Relaxed structures: I-42d CuGaTe2(110) on Pm-3m BaSnO3(100)

2 cells of CuGaTe2(110) on 6 of BaSnO3(100), with [1-10] along [010]; the film is strained by +3.3% and −2.9% in the plane and −0.8% along its normal. The learned potential PET-MAD placed the film on the substrate, for up to three pairs of terminations. DFT then relaxed up to 6 Å on each side of the interface, with the rest of the substrate held and the rest of the film rigid, and the same atoms of each slab alone.

The interface (30 Ba, 22 Cu, 22 Ga, 90 O, 30 Sn and 44 Te atoms), relaxed in r2SCAN+rVV10:
238
Lattice="8.2465 0 0 0 12.3698 0 0 0 56" pbc="T T F"
O 2.059 2.06 6.83
O 6.182 2.06 6.83
O 2.059 6.183 6.83
O 6.182 6.183 6.83
O 2.059 10.307 6.83
O 6.182 10.307 6.83
Ba 0.001 -0.001 6.954
Ba 4.125 -0.001 6.954
Ba 0.001 4.122 6.954
Ba 4.125 4.122 6.954
Ba 0.001 8.245 6.954
Ba 4.125 8.245 6.954
O 0 2.06 8.89
Sn 2.061 2.059 8.869
O 4.123 2.06 8.89
Sn 6.184 2.059 8.869
O 2.062 4.122 8.89
O 6.185 4.122 8.89
O 0 6.183 8.89
Sn 2.061 6.183 8.869
O 4.123 6.183 8.89
Sn 6.184 6.183 8.869
O 2.062 8.245 8.89
O 6.185 8.245 8.89
O 0 10.306 8.89
Sn 2.061 10.306 8.869
O 4.123 10.306 8.89
Sn 6.184 10.306 8.869
O 2.062 12.368 8.89
O 6.185 12.368 8.89
O 2.061 2.062 10.939
O 6.184 2.062 10.939
O 2.061 6.185 10.939
O 6.184 6.185 10.939
O 2.061 10.309 10.939
O 6.184 10.309 10.939
Ba 4.121 4.12 10.968
Ba 8.244 4.12 10.968
Ba 4.121 8.244 10.968
Ba 8.244 8.244 10.968
Ba 4.121 12.367 10.968
Ba 8.244 12.367 10.968
O 2.062 0 13.003
O 6.185 0 13.003
O 0 2.062 13.003
Sn 2.062 2.062 13.003
O 4.123 2.062 13.003
Sn 6.185 2.062 13.003
O 2.062 4.123 13.003
O 6.185 4.123 13.003
O 0 6.185 13.003
Sn 2.062 6.185 13.003
O 4.123 6.185 13.003
Sn 6.185 6.185 13.003
O 2.062 8.246 13.003
O 6.185 8.246 13.003
O 0 10.308 13.003
Sn 2.062 10.308 13.003
O 4.123 10.308 13.003
Sn 6.185 10.308 13.003
Ba 0 0 15.064
Ba 4.123 0 15.064
O 2.062 2.062 15.064
O 6.185 2.062 15.064
Ba 0 4.123 15.064
Ba 4.123 4.123 15.064
O 2.062 6.185 15.064
O 6.185 6.185 15.064
Ba 0 8.246 15.064
Ba 4.123 8.246 15.064
O 2.062 10.308 15.064
O 6.185 10.308 15.064
O 2.062 0 17.126
O 6.185 0 17.126
O 0 2.062 17.126
Sn 2.062 2.062 17.126
O 4.123 2.062 17.126
Sn 6.185 2.062 17.126
O 2.062 4.123 17.126
O 6.185 4.123 17.126
O 0 6.185 17.126
Sn 2.062 6.185 17.126
O 4.123 6.185 17.126
Sn 6.185 6.185 17.126
O 2.062 8.246 17.126
O 6.185 8.246 17.126
O 0 10.308 17.126
Sn 2.062 10.308 17.126
O 4.123 10.308 17.126
Sn 6.185 10.308 17.126
Ba 0 0 19.188
Ba 4.123 0 19.188
O 2.062 2.062 19.188
O 6.185 2.062 19.188
Ba 0 4.123 19.188
Ba 4.123 4.123 19.188
O 2.062 6.185 19.188
O 6.185 6.185 19.188
Ba 0 8.246 19.188
Ba 4.123 8.246 19.188
O 2.062 10.308 19.188
O 6.185 10.308 19.188
O 2.054 0.012 21.247
O 6.196 0.013 21.236
O 0.001 2.067 21.235
O 2.079 4.119 21.222
O 6.168 4.118 21.222
Sn 2.06 6.178 21.25
O 8.245 6.18 21.214
O 2.054 8.24 21.243
Sn 2.067 10.315 21.239
O 4.126 10.309 21.208
Sn 6.183 10.317 21.244
O 4.123 2.043 21.291
Sn 2.062 2.063 21.261
Sn 6.185 2.063 21.257
O 4.124 6.202 21.278
Sn 6.186 6.177 21.258
O 6.194 8.241 21.259
O 0.001 10.313 21.298
Ba 8.246 4.111 23.189
Ba 4.124 8.217 23.239
Ba 0.002 0.052 23.32
Ba 4.13 0.052 23.282
O 6.262 2.119 23.35
Ba 4.124 4.126 23.323
O 6.266 6.049 23.342
O 1.975 6.066 23.326
Ba 0.002 8.209 23.263
O 2.139 10.355 23.283
O 6.117 10.394 23.298
O 1.983 2.13 23.36
O 6.182 8.29 24.931
O 2.067 8.284 24.972
O 4.134 2.155 25.106
O 4.116 6.122 25.176
O 2.079 12.291 25.172
O 6.195 12.298 25.233
Sn 2.044 10.292 25.318
Sn 6.22 10.283 25.342
O 8.219 2.39 25.432
Sn 2.116 6.269 25.403
Sn 6.122 6.287 25.435
Sn 2.14 1.973 25.466
Sn 6.123 1.978 25.456
O 0.007 5.985 25.575
O 1.846 4.194 25.723
O 0.017 10.171 25.667
O 6.399 4.2 25.78
O 4.111 10.106 26.011
Ga 0.009 4.152 26.345
Cu 8.158 9.325 27.577
Ga 4.161 9.183 27.685
Te 1.962 7.733 27.939
Te 6.246 7.664 27.982
Te 1.689 1.773 28.181
Te 6.178 1.974 28.263
Cu 3.867 2.717 28.633
Te 8.149 4.599 29.528
Te 0.016 10.799 29.72
Te 4.007 10.756 29.837
Ga 6.106 12.309 29.845
Cu 2.048 12.338 29.911
Te 4.131 4.807 29.968
Cu 6.263 6.183 30.049
Ga 1.885 6.161 30.074
Cu 8.163 3.206 31.826
Te 1.921 1.559 31.923
Ga 8.173 9.342 31.938
Te 6.211 1.527 32.018
Ga 4.084 3.083 31.982
Te 6.065 7.777 31.978
Cu 4.051 9.329 31.951
Te 2.031 7.795 32.106
Te 8.23 4.641 34.024
Te 4.107 10.826 34.024
Ga 1.99 0.022 34.075
Cu 6.11 0.033 34.075
Te 3.993 4.647 34.125
Cu 1.986 6.218 34.075
Ga 6.114 6.207 34.075
Te 8.116 10.832 34.125
Te 6.055 1.553 36.132
Te 1.932 7.738 36.132
Te 2.044 1.551 36.232
Cu 4.048 3.125 36.178
Ga 8.174 3.115 36.182
Te 6.167 7.736 36.232
Ga 4.05 9.3 36.182
Cu 8.172 9.31 36.178
Te 4.107 4.641 38.235
Te 8.23 10.826 38.235
Cu 1.986 0.033 38.286
Ga 6.114 0.022 38.286
Te 8.116 4.647 38.336
Ga 1.99 6.207 38.286
Cu 6.11 6.218 38.286
Te 3.993 10.832 38.336
Te 1.932 1.553 40.343
Te 6.055 7.738 40.343
Te 6.167 1.551 40.443
Ga 4.05 3.115 40.393
Cu 8.172 3.125 40.388
Te 2.044 7.736 40.443
Cu 4.048 9.31 40.388
Ga 8.174 9.3 40.393
Te 8.23 4.641 42.446
Te 4.107 10.826 42.446
Ga 1.99 0.022 42.497
Cu 6.11 0.033 42.497
Te 3.993 4.647 42.547
Cu 1.986 6.218 42.497
Ga 6.114 6.207 42.497
Te 8.116 10.832 42.547
Te 6.064 1.536 44.548
Te 1.94 7.721 44.548
Cu 4.062 3.12 44.609
Ga 8.155 3.132 44.607
Ga 4.031 9.317 44.607
Cu 8.185 9.305 44.609
Te 2.028 1.564 44.666
Te 6.152 7.749 44.666
Te 4.19 4.687 46.642
Te 0.067 10.872 46.642
Te 8.084 4.693 46.734
Ga 2.019 6.156 46.695
Te 3.961 10.878 46.734
Ga 6.143 12.341 46.695
Cu 2.017 0.244 46.88
Cu 6.14 6.429 46.88
Ga 3.93 2.614 48.196
Cu 0.003 2.658 48.175
Cu 4.126 8.843 48.175
Ga 8.053 8.798 48.196
Te 6.141 1.436 48.867
Te 2.018 7.621 48.867
Te 1.937 1.438 49.156
Te 6.06 7.623 49.156

The strained slab of I-42d CuGaTe2(110) alone (22 Cu, 22 Ga and 44 Te atoms), relaxed in r2SCAN+rVV10:
88
Lattice="8.2465 0 0 0 12.3698 0 0 0 35.84" pbc="T T F"
Te 2.03 1.455 7.081
Te 6.153 7.64 7.081
Te 6.053 1.461 7.327
Te 1.929 7.645 7.327
Ga 0.02 2.635 7.995
Cu 3.962 2.675 8.019
Ga 4.144 8.82 7.995
Cu 8.086 8.86 8.019
Cu 1.942 0.231 9.332
Cu 6.065 6.416 9.332
Te 4.127 4.696 9.464
Ga 1.948 6.168 9.501
Te 0.003 10.881 9.464
Ga 6.071 12.353 9.501
Te 8.016 4.696 9.558
Te 3.893 10.88 9.558
Te 1.933 1.577 11.531
Te 6.057 7.762 11.531
Ga 4.059 3.136 11.601
Cu 8.145 3.127 11.589
Cu 4.022 9.312 11.589
Ga 8.182 9.321 11.601
Te 6.15 1.541 11.654
Te 2.027 7.726 11.654
Ga 1.978 0.032 13.706
Cu 6.097 0.043 13.707
Te 8.218 4.651 13.656
Cu 1.974 6.228 13.707
Ga 6.101 6.217 13.706
Te 4.095 10.836 13.656
Te 3.98 4.657 13.756
Te 8.104 10.842 13.756
Te 6.043 1.563 15.763
Cu 4.036 3.135 15.809
Ga 8.161 3.125 15.813
Te 1.919 7.748 15.763
Ga 4.038 9.31 15.813
Cu 8.159 9.319 15.809
Te 2.032 1.561 15.864
Te 6.155 7.746 15.864
Cu 1.974 0.043 17.918
Ga 6.101 0.032 17.918
Te 4.095 4.651 17.867
Ga 1.978 6.217 17.918
Cu 6.097 6.228 17.918
Te 8.218 10.836 17.867
Te 8.104 4.657 17.967
Te 3.98 10.842 17.967
Te 1.919 1.563 19.974
Ga 4.038 3.125 20.024
Cu 8.159 3.135 20.02
Te 6.043 7.748 19.974
Cu 4.036 9.319 20.02
Ga 8.161 9.31 20.024
Te 6.155 1.561 20.075
Te 2.032 7.746 20.075
Ga 1.978 0.032 22.128
Cu 6.097 0.043 22.129
Te 8.218 4.651 22.078
Cu 1.974 6.228 22.129
Ga 6.101 6.217 22.128
Te 4.095 10.836 22.078
Te 3.98 4.657 22.178
Te 8.104 10.842 22.178
Te 6.051 1.546 24.179
Cu 4.049 3.129 24.241
Ga 8.142 3.142 24.238
Te 1.928 7.731 24.179
Ga 4.019 9.327 24.238
Cu 8.173 9.314 24.241
Te 2.016 1.574 24.298
Te 6.139 7.759 24.298
Te 4.178 4.697 26.274
Ga 2.007 6.166 26.327
Te 0.055 10.882 26.274
Ga 6.13 12.351 26.327
Te 8.072 4.703 26.365
Te 3.949 10.888 26.365
Cu 2.005 0.254 26.512
Cu 6.128 6.439 26.512
Ga 3.918 2.623 27.827
Cu 8.237 2.668 27.807
Ga 8.041 8.808 27.827
Cu 4.114 8.853 27.807
Te 6.129 1.446 28.499
Te 2.006 7.63 28.499
Te 1.924 1.448 28.788
Te 6.048 7.633 28.788

The interface (30 Ba, 22 Cu, 22 Ga, 90 O, 30 Sn and 44 Te atoms), relaxed in r2SCAN+rVV10:
238
Lattice="8.2465 0 0 0 12.3698 0 0 0 57.6" pbc="T T F"
Sn 2.06 2.06 7.204
O 4.122 2.059 7.185
Sn 6.183 2.06 7.204
O 8.245 2.059 7.185
O 2.064 4.122 7.185
O 6.187 4.122 7.185
Sn 2.06 6.184 7.204
O 4.122 6.182 7.185
Sn 6.183 6.184 7.204
O 8.245 6.182 7.185
O 2.064 8.245 7.185
O 6.187 8.245 7.185
Sn 2.06 10.307 7.204
O 4.122 10.306 7.185
Sn 6.183 10.307 7.204
O 8.245 10.306 7.185
O 2.064 12.368 7.185
O 6.187 12.368 7.185
O 2.062 2.061 9.23
O 6.185 2.061 9.23
Ba 4.122 4.12 9.176
Ba 8.245 4.12 9.176
O 2.062 6.184 9.23
O 6.185 6.184 9.23
Ba 4.122 8.243 9.176
Ba 8.245 8.243 9.176
O 2.062 10.307 9.23
O 6.185 10.307 9.23
Ba 4.122 12.366 9.176
Ba 8.245 12.366 9.176
O 0.001 2.061 11.286
Sn 2.062 2.06 11.292
O 4.124 2.061 11.286
Sn 6.186 2.06 11.292
O 2.064 4.122 11.287
O 6.187 4.122 11.287
O 0.001 6.185 11.286
Sn 2.062 6.183 11.292
O 4.124 6.185 11.286
Sn 6.186 6.183 11.292
O 2.064 8.245 11.287
O 6.187 8.245 11.287
O 0.001 10.308 11.286
Sn 2.062 10.306 11.292
O 4.124 10.308 11.286
Sn 6.186 10.306 11.292
O 2.064 12.368 11.287
O 6.187 12.368 11.287
Ba 0 0 13.347
Ba 4.123 0 13.347
O 2.062 2.062 13.347
O 6.185 2.062 13.347
Ba 0 4.123 13.347
Ba 4.123 4.123 13.347
O 2.062 6.185 13.347
O 6.185 6.185 13.347
Ba 0 8.246 13.347
Ba 4.123 8.246 13.347
O 2.062 10.308 13.347
O 6.185 10.308 13.347
O 2.062 0 15.408
O 6.185 0 15.408
O 0 2.062 15.408
Sn 2.062 2.062 15.408
O 4.123 2.062 15.408
Sn 6.185 2.062 15.408
O 2.062 4.123 15.408
O 6.185 4.123 15.408
O 0 6.185 15.408
Sn 2.062 6.185 15.408
O 4.123 6.185 15.408
Sn 6.185 6.185 15.408
O 2.062 8.246 15.408
O 6.185 8.246 15.408
O 0 10.308 15.408
Sn 2.062 10.308 15.408
O 4.123 10.308 15.408
Sn 6.185 10.308 15.408
Ba 0 0 17.47
Ba 4.123 0 17.47
O 2.062 2.062 17.47
O 6.185 2.062 17.47
Ba 0 4.123 17.47
Ba 4.123 4.123 17.47
O 2.062 6.185 17.47
O 6.185 6.185 17.47
Ba 0 8.246 17.47
Ba 4.123 8.246 17.47
O 2.062 10.308 17.47
O 6.185 10.308 17.47
O 2.062 0 19.531
O 6.185 0 19.531
O 0 2.062 19.531
Sn 2.062 2.062 19.531
O 4.123 2.062 19.531
Sn 6.185 2.062 19.531
O 2.062 4.123 19.531
O 6.185 4.123 19.531
O 0 6.185 19.531
Sn 2.062 6.185 19.531
O 4.123 6.185 19.531
Sn 6.185 6.185 19.531
O 2.062 8.246 19.531
O 6.185 8.246 19.531
O 0 10.308 19.531
Sn 2.062 10.308 19.531
O 4.123 10.308 19.531
Sn 6.185 10.308 19.531
O 2.058 2.062 21.63
O 6.192 2.06 21.561
Ba 0.033 4.159 21.591
Ba 4.09 4.158 21.593
O 6.179 6.106 21.599
O 2.066 6.173 21.587
Ba 0.001 8.237 21.588
Ba 4.122 8.236 21.588
O 2.061 10.324 21.576
O 6.186 10.402 21.599
Ba 0.031 12.35 21.573
Ba 4.094 12.351 21.575
Sn 6.187 2.079 23.542
O 6.183 8.251 23.538
O 2.062 0.017 23.609
O 2.061 4.116 23.607
O 4.126 6.174 23.626
O 8.241 6.177 23.604
O 2.063 8.246 23.603
O 0 10.325 23.596
Sn 2.062 10.296 23.641
O 4.125 10.337 23.593
Sn 2.064 2.084 23.73
Sn 2.059 6.177 23.681
Sn 6.185 6.185 23.679
Sn 6.186 10.31 23.669
O 6.187 0.075 23.836
O 4.193 2.061 23.799
O 8.181 2.068 23.822
O 6.185 4.073 23.82
Ba 4.147 8.248 25.611
Ba 8.218 8.238 25.621
Ba 0.105 12.26 25.634
Ba 4.023 12.263 25.641
O 2.084 2.054 25.723
O 2.041 6.194 25.688
O 6.204 6.283 25.682
O 6.183 10.238 25.672
O 2.069 10.34 25.661
Ba 0 4.216 25.81
Ba 4.101 4.214 25.809
O 6.146 2.844 26.951
Ga 6.258 2.171 28.607
Te 4.252 6.737 28.85
Te 0.019 0.587 28.976
Te 4.057 0.691 29.027
Te 0.036 6.78 28.99
Cu 1.968 1.953 29.599
Cu 6.205 8.04 29.611
Ga 2.226 7.997 29.661
Te 6.112 3.711 30.966
Te 2.179 3.899 31.106
Cu 4.24 5.436 31.084
Te 6.322 10.016 31.106
Ga 4.202 11.564 31.142
Cu 0.012 11.659 31.14
Ga 8.171 5.258 31.197
Te 2.021 10.053 31.205
Cu 6.212 2.343 33.148
Te 8.23 0.759 33.198
Ga 2.127 2.29 33.22
Te 4.117 6.906 33.172
Cu 2.091 8.462 33.215
Ga 6.227 8.465 33.245
Te 4.24 0.725 33.296
Te 0.08 6.89 33.28
Te 6.282 3.809 35.281
Cu 0.038 5.386 35.332
Ga 4.165 5.375 35.331
Te 2.159 9.994 35.281
Ga 0.042 11.56 35.331
Cu 4.161 11.571 35.332
Te 2.044 3.815 35.381
Te 6.167 10 35.381
Te 4.107 0.721 37.388
Cu 2.1 2.293 37.434
Ga 6.225 2.283 37.438
Te 8.23 6.906 37.388
Ga 2.102 8.468 37.438
Cu 6.223 8.478 37.434
Te 0.096 0.719 37.488
Te 4.219 6.904 37.488
Te 2.159 3.809 39.492
Ga 0.042 5.375 39.542
Cu 4.161 5.386 39.543
Te 6.282 9.994 39.492
Cu 0.038 11.571 39.543
Ga 4.165 11.56 39.542
Te 6.167 3.815 39.592
Te 2.044 10 39.592
Te 8.23 0.721 41.599
Ga 2.102 2.283 41.649
Cu 6.223 2.293 41.645
Te 4.107 6.906 41.599
Cu 2.1 8.478 41.645
Ga 6.225 8.468 41.649
Te 4.219 0.719 41.7
Te 0.096 6.904 41.7
Te 6.282 3.809 43.703
Te 2.159 9.994 43.703
Te 2.044 3.815 43.803
Cu 0.038 5.386 43.754
Ga 4.165 5.375 43.754
Te 6.167 10 43.803
Ga 0.042 11.56 43.754
Cu 4.161 11.571 43.754
Te 4.115 0.704 45.804
Te 8.238 6.889 45.804
Te 0.08 0.732 45.923
Cu 2.113 2.288 45.866
Ga 6.206 2.3 45.863
Te 4.203 6.917 45.923
Ga 2.083 8.485 45.863
Cu 6.237 8.473 45.866
Te 2.242 3.855 47.899
Te 6.365 10.04 47.899
Te 6.136 3.861 47.99
Ga 0.071 5.324 47.952
Te 2.013 10.046 47.99
Ga 4.194 11.509 47.952
Cu 4.192 5.597 48.137
Cu 0.069 11.782 48.137
Cu 6.301 1.826 49.432
Cu 2.178 8.011 49.432
Ga 1.982 1.781 49.452
Ga 6.105 7.966 49.452
Te 4.193 0.604 50.124
Te 0.07 6.789 50.124
Te 8.235 0.606 50.413
Te 4.111 6.791 50.413
